Relaxed surfaces of CuFe9Co2 (P4/mmm)

Miller indices refer to the conventional cell with roughly a = 2.9 Å, c = 17.3 Å. A slab's termination, or an adsorbate's site, needn't be the most stable one. Unless it was free, the lattice is the bulk crystal's, which may come from another functional.

A (001) slab with H added as an adsorbate (10 Co, 5 Cu, 45 Fe and 1 H atoms, net moment 142.7 μB), relaxed in r2SCAN with the first 30 atoms held:
61
Lattice="2.8462 5.6923 0 -5.6923 2.8462 0 0 0 29.8906" pbc="T T F"
Cu 0 0 5.824
Cu -2.846 2.846 5.824
Cu 0 2.846 5.824
Cu -2.846 5.692 5.824
Cu 0 5.692 5.824
Fe -1.423 1.423 7.283
Fe -4.269 4.269 7.283
Fe -1.423 4.269 7.283
Fe 1.423 4.269 7.283
Fe -1.423 7.115 7.283
Fe 0 0 8.725
Fe -2.846 2.846 8.725
Fe 0 2.846 8.725
Fe -2.846 5.692 8.725
Fe 0 5.692 8.725
Fe -1.423 1.423 10.184
Fe -4.269 4.269 10.184
Fe -1.423 4.269 10.184
Fe 1.423 4.269 10.184
Fe -1.423 7.115 10.184
Co 0 0 11.582
Co -2.846 2.846 11.582
Co 0 2.846 11.582
Co -2.846 5.692 11.582
Co 0 5.692 11.582
Fe -1.423 1.423 12.983
Fe -4.269 4.269 12.983
Fe -1.423 4.269 12.983
Fe 1.423 4.269 12.983
Fe -1.423 7.115 12.983
Fe 0 0 14.439
Fe -2.845 2.846 14.437
Fe 0 2.847 14.437
Fe -2.846 5.692 14.437
Fe -0.001 5.692 14.437
Fe -1.423 1.423 15.885
Fe -4.269 4.269 15.885
Fe -1.423 4.269 15.886
Fe 1.423 4.269 15.885
Fe -1.423 7.115 15.885
Co 0 0 17.297
Co -2.846 2.845 17.296
Co 0.002 2.846 17.296
Co -2.848 5.692 17.296
Co 0 5.694 17.296
Fe -1.417 1.42 18.682
Fe -4.272 4.263 18.682
Fe -1.423 4.269 18.678
Fe 1.426 4.275 18.682
Fe -1.429 7.119 18.682
Fe 0 0 20.198
Fe -2.831 2.839 20.163
Fe 0.007 2.862 20.163
Fe -2.853 5.677 20.163
Fe -0.015 5.699 20.163
Fe -1.442 1.472 21.529
Fe -4.221 4.288 21.529
Fe 1.374 4.25 21.529
Fe -1.404 7.067 21.529
Fe -1.423 4.269 21.552
H 0 0 21.933

A (001) slab with H added as an adsorbate (10 Co, 5 Cu, 45 Fe and 1 H atoms, net moment 143.1 μB), relaxed in r2SCAN with the first 30 atoms held:
61
Lattice="2.8462 5.6923 0 -5.6923 2.8462 0 0 0 29.8906" pbc="T T F"
Fe -1.423 1.423 5.86
Fe -4.269 4.269 5.86
Fe -1.423 4.269 5.86
Fe 1.423 4.269 5.86
Fe -1.423 7.115 5.86
Fe 0 0 7.219
Fe -2.846 2.846 7.219
Fe 0 2.846 7.219
Fe -2.846 5.692 7.219
Fe 0 5.692 7.219
Fe -1.423 1.423 8.707
Fe -4.269 4.269 8.707
Fe -1.423 4.269 8.707
Fe 1.423 4.269 8.707
Fe -1.423 7.115 8.707
Co 0 0 10.095
Co -2.846 2.846 10.095
Co 0 2.846 10.095
Co -2.846 5.692 10.095
Co 0 5.692 10.095
Fe -1.423 1.423 11.496
Fe -4.269 4.269 11.496
Fe -1.423 4.269 11.496
Fe 1.423 4.269 11.496
Fe -1.423 7.115 11.496
Fe 0 0 12.952
Fe -2.846 2.846 12.952
Fe 0 2.846 12.952
Fe -2.846 5.692 12.952
Fe 0 5.692 12.952
Fe -1.424 1.423 14.408
Fe -4.268 4.269 14.406
Fe -1.424 4.27 14.406
Fe 1.423 4.268 14.406
Fe -1.424 7.115 14.406
Co -2.847 2.847 15.804
Co 0 2.846 15.804
Co -2.846 5.693 15.804
Co -0.002 5.692 15.804
Co 2.845 5.692 15.804
Fe -1.424 1.42 17.204
Fe -4.272 4.267 17.204
Fe -1.42 4.267 17.202
Fe 1.419 4.271 17.203
Fe -1.422 7.121 17.201
Fe -2.844 5.701 18.643
Fe -0.009 0.008 18.675
Fe -2.84 2.836 18.666
Fe -0.013 2.836 18.671
Fe 0.003 5.697 18.67
Fe -1.473 1.419 20.142
Fe 1.413 4.233 20.092
Fe -4.212 4.271 20.065
Fe -1.429 4.306 20.083
Fe -1.447 7.119 20.107
Cu 0 2.83 21.545
Cu -5.68 2.87 21.546
Cu -2.89 2.896 21.571
Cu -0.04 5.626 21.574
Cu -2.854 5.7 21.583
H -1.019 1.423 21.969

A (001) slab (10 Co, 5 Cu and 45 Fe atoms, net moment 142.8 μB), relaxed in r2SCAN with the first 30 atoms held:
60
Lattice="2.8462 5.6923 0 -5.6923 2.8462 0 0 0 29.8906" pbc="T T F"
Fe -1.423 1.423 5.86
Fe -4.269 4.269 5.86
Fe -1.423 4.269 5.86
Fe 1.423 4.269 5.86
Fe -1.423 7.115 5.86
Fe 0 0 7.219
Fe -2.846 2.846 7.219
Fe 0 2.846 7.219
Fe -2.846 5.692 7.219
Fe 0 5.692 7.219
Fe -1.423 1.423 8.707
Fe -4.269 4.269 8.707
Fe -1.423 4.269 8.707
Fe 1.423 4.269 8.707
Fe -1.423 7.115 8.707
Co 0 0 10.095
Co -2.846 2.846 10.095
Co 0 2.846 10.095
Co -2.846 5.692 10.095
Co 0 5.692 10.095
Fe -1.423 1.423 11.496
Fe -4.269 4.269 11.496
Fe -1.423 4.269 11.496
Fe 1.423 4.269 11.496
Fe -1.423 7.115 11.496
Fe 0 0 12.952
Fe -2.846 2.846 12.952
Fe 0 2.846 12.952
Fe -2.846 5.692 12.952
Fe 0 5.692 12.952
Fe -1.423 1.423 14.406
Fe -4.269 4.269 14.406
Fe -1.423 4.269 14.406
Fe 1.423 4.269 14.406
Fe -1.423 7.115 14.406
Co -0.001 0 15.803
Co -2.847 2.846 15.803
Co -0.001 2.846 15.803
Co -2.847 5.692 15.803
Co 0 5.692 15.803
Fe -1.424 1.423 17.201
Fe -4.27 4.269 17.201
Fe -1.424 4.269 17.201
Fe 1.422 4.269 17.201
Fe -1.424 7.115 17.201
Fe -2.847 2.846 18.66
Fe -0.002 2.845 18.661
Fe -2.847 5.692 18.66
Fe -0.001 5.692 18.66
Fe 2.845 5.692 18.661
Fe -1.426 1.422 20.1
Fe -4.269 4.269 20.098
Fe -1.425 4.27 20.1
Fe 1.421 4.268 20.099
Fe -1.424 7.115 20.1
Cu -2.847 2.846 21.559
Cu -0.002 2.844 21.557
Cu -2.848 5.693 21.558
Cu -0.001 5.692 21.559
Cu 2.844 5.692 21.557

A (001) slab with N added as an adsorbate (10 Co, 5 Cu, 45 Fe and 1 N atoms, net moment 142.8 μB), relaxed in r2SCAN with the first 30 atoms held:
61
Lattice="2.8462 5.6923 0 -5.6923 2.8462 0 0 0 29.8906" pbc="T T F"
Cu 0 0 5.824
Cu -2.846 2.846 5.824
Cu 0 2.846 5.824
Cu -2.846 5.692 5.824
Cu 0 5.692 5.824
Fe -1.423 1.423 7.283
Fe -4.269 4.269 7.283
Fe -1.423 4.269 7.283
Fe 1.423 4.269 7.283
Fe -1.423 7.115 7.283
Fe 0 0 8.725
Fe -2.846 2.846 8.725
Fe 0 2.846 8.725
Fe -2.846 5.692 8.725
Fe 0 5.692 8.725
Fe -1.423 1.423 10.184
Fe -4.269 4.269 10.184
Fe -1.423 4.269 10.184
Fe 1.423 4.269 10.184
Fe -1.423 7.115 10.184
Co 0 0 11.582
Co -2.846 2.846 11.582
Co 0 2.846 11.582
Co -2.846 5.692 11.582
Co 0 5.692 11.582
Fe -1.423 1.423 12.983
Fe -4.269 4.269 12.983
Fe -1.423 4.269 12.983
Fe 1.423 4.269 12.983
Fe -1.423 7.115 12.983
Fe -2.846 2.846 14.441
Fe 0 2.845 14.441
Fe -2.847 5.691 14.438
Fe -0.001 5.691 14.441
Fe 2.845 5.69 14.441
Fe -1.424 1.421 15.891
Fe -4.27 4.266 15.895
Fe -1.423 4.267 15.895
Fe 1.421 4.267 15.895
Fe -1.424 7.114 15.895
Co -2.843 2.842 17.303
Co -0.002 2.838 17.302
Co -2.847 5.689 17.288
Co -0.001 5.694 17.302
Co 2.84 5.689 17.302
Fe -1.425 1.418 18.711
Fe -4.278 4.254 18.689
Fe -1.415 4.259 18.689
Fe 1.411 4.271 18.69
Fe -1.419 7.121 18.69
Fe -2.849 5.686 20.04
Fe -5.69 2.848 20.203
Fe -2.852 2.833 20.201
Fe -0.01 2.845 20.202
Fe 0.005 5.683 20.202
Fe -1.426 1.417 21.561
Fe 1.459 4.182 21.6
Fe -4.193 4.299 21.598
Fe -1.462 4.344 21.599
Fe -1.508 7.07 21.601
N -2.85 5.682 22.063
